Relaxed point defects in Y3Al5O12 (Ia-3d)

Each is one defect in a periodic cell, named by the atoms that it adds and removes. Nearby atoms may have rearranged, and its site needn't be the most stable one. Unless it was free, the lattice is the bulk crystal's, which may come from another functional.

One O vacancy (Al20O47Y12, charge +1, atomic moments summing to 0.4 μB), loosely relaxed in r2SCAN:
79
Lattice="6.0052 6.0052 -6.0052 6.0052 6.0052 6.0052 6.0052 -6.0052 -6.0052" pbc="T T T"
O 11.643 0.611 -10.244
Al 10.496 0.002 -9.06
Al 9.016 2.996 -9.001
O 13.226 2.377 -8.637
O 9.394 1.21 -8.39
Al 12.025 2.982 -7.492
O 8.401 3.37 -7.218
O 7.815 -0.355 -6.581
O 6.619 -4.219 -6.371
O 12.609 4.236 -6.391
O 11.48 1.763 -6.288
Al 9.028 -1.491 -5.988
Al 6.006 -0.003 -5.998
Y 8.999 1.518 -5.985
Al 9.01 4.512 -6.015
Y 15.013 4.511 -6.001
O 6.61 1.785 -5.627
O 10.281 -0.35 -5.383
O 7.791 5.64 -5.413
O 13.794 6.378 -5.402
O 8.416 -2.624 -4.779
O 14.353 2.616 -4.778
O 9.618 3.388 -4.791
Y 6 -3 -4.505
Al 6.004 3.007 -4.505
Y 11.982 3.151 -4.49
O 6.361 -0.607 -4.209
O 11.642 5.423 -4.22
O 8.644 1.207 -3.611
O 15.366 4.79 -3.635
O 9.378 7.217 -3.606
O 4.78 2.407 -3.377
O 7.228 3.598 -3.375
O 13.228 8.411 -3.37
Y 7.522 5.98 -3.058
Y 4.496 0.006 -3.002
Al 7.5 0.002 -3.006
Y 10.471 -0.032 -2.965
Al 9.01 2.995 -3.005
Al 15.003 3.016 -2.999
Al 10.512 6.013 -2.991
Y 13.516 6.025 -2.991
Al 9.004 8.995 -2.994
O 10.834 2.348 -2.669
O 4.794 -2.42 -2.611
O 13.218 3.637 -2.625
O 8.633 -1.212 -2.393
O 2.632 1.232 -2.384
O 9.392 4.782 -2.399
O 5.627 5.38 -1.86
O 6.371 0.621 -1.798
O 11.649 6.612 -1.78
Y 6.009 2.977 -1.515
Al 12.016 2.991 -1.499
Y 12.004 8.992 -1.495
O 8.417 2.634 -1.22
O 3.613 3.389 -1.212
O 9.592 8.632 -1.201
O 4.22 -0.358 -0.607
O 10.219 0.368 -0.612
O 7.764 6.355 -0.569
O 11.405 4.213 -0.373
Al 5.97 5.95 -0.173
Al 6.008 0.026 -0.012
Al 12.005 0.009 -0.002
Y 3.012 1.51 0.004
Al 9.007 1.5 0.002
Y 9.028 4.494 0.002
Al 8.985 7.5 0.014
O 5.409 1.803 0.367
O 6.584 4.252 0.374
O 11.411 10.225 0.361
O 10.216 6.375 0.602
O 9.613 2.629 1.221
Al 6.004 3.015 1.506
O 8.649 4.791 2.401
O 4.785 3.609 2.644
Al 7.544 5.988 3.055
O 6.358 5.408 4.199

O in place of one Al atom (Al19O49Y12, charge +3), loosely relaxed in r2SCAN:
80
Lattice="6.0052 6.0052 -6.0052 6.0052 6.0052 6.0052 6.0052 -6.0052 -6.0052" pbc="T T T"
O 11.685 0.619 -10.187
Al 10.51 0.008 -9.015
Al 9.028 2.992 -8.955
O 13.327 2.38 -8.644
O 9.362 1.2 -8.4
Al 12.06 2.988 -7.517
O 8.405 3.387 -7.2
O 7.733 -0.378 -6.607
O 6.599 -4.183 -6.391
O 11.44 1.775 -6.4
O 12.631 4.266 -6.389
Y 9.024 1.487 -6.093
Al 6.019 -5.97 -5.99
Al 8.995 -1.503 -5.997
Al 9.031 4.54 -6.015
Y 15.033 4.547 -5.986
Al 6.021 -0.072 -5.841
O 6.51 1.739 -5.761
O 13.801 6.467 -5.459
O 10.226 -0.369 -5.435
O 7.838 5.693 -5.366
O 8.485 -2.701 -4.754
O 14.401 2.653 -4.818
O 9.643 3.401 -4.818
Al 5.956 2.96 -4.566
Y 6.035 -3.025 -4.497
Y 12.036 2.956 -4.52
O 11.753 5.331 -4.352
O 6.381 -0.646 -4.151
O 12.417 0.584 -4.241
O 8.625 1.153 -3.716
O 15.357 4.829 -3.636
O 7.221 3.53 -3.474
O 4.758 2.411 -3.396
O 9.636 6.932 -3.423
O 13.218 8.401 -3.357
Al 8.989 2.838 -3.243
Al 7.505 0.018 -2.981
Y 10.542 0.019 -3.035
Al 14.988 3.026 -3.038
Y 7.491 5.886 -3
Y 13.507 5.984 -3.035
Al 9.012 -2.831 -2.929
Y 4.513 0.021 -2.947
O 10.568 6.082 -2.904
O 10.776 2.361 -2.682
O 13.197 3.625 -2.653
O 4.824 -2.43 -2.627
O 8.65 -1.144 -2.352
O 2.63 1.254 -2.406
O 11.414 6.708 -2.05
O 6.404 0.708 -1.798
O 8.976 4.013 -1.824
O 5.657 5.383 -1.816
Al 11.962 3.035 -1.52
Y 5.913 3.06 -1.538
Y 12.041 9.154 -1.518
O 8.369 2.702 -1.287
O 3.58 3.418 -1.253
O 9.638 8.689 -1.226
O 4.225 -0.333 -0.652
O 10.251 0.412 -0.599
O 7.835 6.371 -0.649
O 11.394 4.262 -0.366
Al 6.01 0.08 -0.064
Y 2.972 1.525 -0.136
Al 9.088 1.527 0.046
Al 6.017 6.006 -0.013
Al 9.024 7.539 -0.033
Y 8.953 4.597 0.295
O 5.337 1.806 0.37
O 6.621 4.209 0.373
O 11.421 10.262 0.374
O 10.227 6.397 0.632
O 9.626 2.66 1.244
Al 5.991 2.995 1.503
O 8.648 4.798 2.51
O 4.786 3.635 2.639
Al 7.507 6.04 3.029
O 6.381 5.44 4.237

Al in place of one O atom (Al21O47Y12, charge -3), relaxed in r2SCAN:
80
Lattice="6.0052 6.0052 -6.0052 6.0052 6.0052 6.0052 6.0052 -6.0052 -6.0052" pbc="T T T"
O 11.659 0.628 -10.2
Al 10.519 0.032 -8.997
Al 9.04 2.968 -8.965
O 13.228 2.391 -8.567
O 9.368 1.219 -8.413
Al 12.031 3.05 -7.431
O 8.307 3.341 -7.255
O 7.701 -0.395 -6.655
O 6.6 -4.223 -6.398
O 10.903 2.247 -6.424
O 12.673 4.29 -6.308
Al 8.814 -1.581 -6.037
Al 5.979 -0.018 -5.975
Y 8.922 1.469 -6.025
Al 8.907 4.453 -6.044
Y 15.029 4.518 -5.989
Al 12.036 6.03 -5.961
O 6.574 1.796 -5.597
O 10.012 -0.494 -5.42
O 7.768 5.644 -5.418
O 13.814 6.451 -5.397
O 8.311 -2.685 -4.786
Al 12.924 1.123 -4.841
O 9.25 3.261 -4.826
Y 6.002 -3.008 -4.496
Al 5.939 2.991 -4.476
Y 11.459 3.433 -4.495
O 6.453 -0.647 -4.213
O 11.634 5.661 -4.139
O 9.37 7.275 -3.677
O 8.616 1.176 -3.57
O 15.387 4.839 -3.523
O 13.211 8.367 -3.369
O 4.855 2.343 -3.252
O 7.15 3.6 -3.334
Y 10.637 0.064 -3.091
Y 7.574 5.923 -3.062
Al 7.549 -0.062 -2.98
Y 4.546 -0.031 -2.988
Al 8.918 2.933 -2.997
Al 3.018 3.001 -2.987
Y 13.481 5.994 -2.991
Al 9.003 8.999 -2.974
O 9.543 4.596 -2.88
O 4.869 -2.364 -2.671
O 13.189 3.638 -2.674
Al 10.357 6.11 -2.748
O 10.708 2.343 -2.59
O 8.689 -1.237 -2.401
O 2.766 1.159 -2.23
O 6.412 0.55 -1.764
O 5.634 5.369 -1.794
O 11.657 6.671 -1.709
Y 6.054 2.87 -1.518
Al 11.987 2.975 -1.549
Y 11.981 9.029 -1.491
O 8.921 6.252 -1.344
O 8.385 2.691 -1.195
O 3.555 3.367 -1.199
O 9.689 8.72 -1.227
O 10.237 0.405 -0.567
O 4.237 -0.502 -0.505
O 11.399 4.2 -0.387
Al 11.995 0.016 0.004
Y 3.028 1.46 0.029
Al 9.034 1.558 -0.002
Al 5.693 5.588 0.002
Al 9.092 7.476 -0.021
Y 8.865 4.649 0.223
O 5.34 1.736 0.318
O 6.548 4.005 0.318
O 11.428 10.257 0.42
O 10.328 6.349 0.77
O 9.615 2.652 1.243
O 8.954 8.761 1.229
Al 5.962 2.867 1.519
O 4.782 3.571 2.591
O 8.718 4.702 2.566
Al 7.585 5.98 3.091
O 6.379 5.365 4.273

Al in place of one O atom (Al21O47Y12, charge -2, atomic moments summing to 0.6 μB), loosely relaxed in r2SCAN:
80
Lattice="6.0052 6.0052 -6.0052 6.0052 6.0052 6.0052 6.0052 -6.0052 -6.0052" pbc="T T T"
O 11.65 0.619 -10.222
Al 10.502 0.016 -9.037
Al 9.025 2.952 -8.983
Al 15.004 3.005 -8.981
O 13.24 2.366 -8.568
O 9.313 1.181 -8.469
Al 12.009 2.975 -7.446
O 8.329 3.326 -7.262
O 7.708 -0.421 -6.633
O 11.028 1.827 -6.583
O 10.241 5.515 -6.483
O 6.609 -4.231 -6.381
O 12.6 4.212 -6.295
Al 11.68 0.047 -6.099
Y 8.882 1.44 -6.061
Al 8.878 -1.55 -6.001
Al 5.983 -0.041 -5.969
Al 8.904 4.453 -6.046
Y 15.005 4.485 -5.98
Al 17.981 6.01 -5.996
O 6.587 1.78 -5.6
O 10.061 -0.419 -5.413
O 7.762 5.63 -5.419
O 13.818 6.404 -5.425
O 9.317 3.197 -4.903
O 8.339 -2.658 -4.77
Al 13.124 1.253 -4.664
Y 6 -3.008 -4.49
Al 5.972 2.98 -4.479
Y 11.432 3.491 -4.422
O 6.444 -0.655 -4.189
O 11.652 5.699 -4.161
O 9.377 7.285 -3.67
O 8.611 1.171 -3.552
O 15.386 4.783 -3.583
O 13.198 8.412 -3.403
O 4.816 2.399 -3.293
O 7.179 3.599 -3.341
Y 10.627 0.06 -3.079
Y 7.579 5.924 -3.107
Al 7.539 -0.058 -2.952
Y 4.563 -0.026 -2.976
Al 8.92 2.913 -2.984
Al 3.011 2.994 -2.962
O 9.63 4.562 -3
Y 13.474 5.99 -2.997
Al 10.375 6.103 -2.778
O 13.167 3.642 -2.66
O 4.843 -2.405 -2.639
O 10.709 2.317 -2.559
O 8.665 -1.245 -2.356
O 2.805 1.167 -2.179
O 6.391 0.572 -1.757
O 5.656 5.429 -1.821
O 11.662 6.656 -1.71
Y 6 3.022 -1.489
Al 11.981 2.967 -1.518
Y 11.983 9.012 -1.501
O 8.952 6.148 -1.387
O 8.365 2.722 -1.176
O 3.57 3.399 -1.195
O 9.675 8.693 -1.201
O 10.222 0.377 -0.571
O 11.387 4.193 -0.367
Al 9.126 7.391 -0.097
Al 6.031 0.053 0.03
Al 9.022 1.544 -0.015
Y 3.044 1.48 0.054
O 5.381 1.819 0.313
O 6.523 4.231 0.346
Y 8.839 4.611 0.256
O 11.396 10.222 0.422
O 10.333 6.355 0.77
O 9.612 2.637 1.237
O 8.623 8.597 1.253
Al 5.97 3.003 1.494
O 4.772 3.608 2.617
O 8.73 4.703 2.586
Al 7.623 5.952 3.199
O 6.377 5.331 4.298
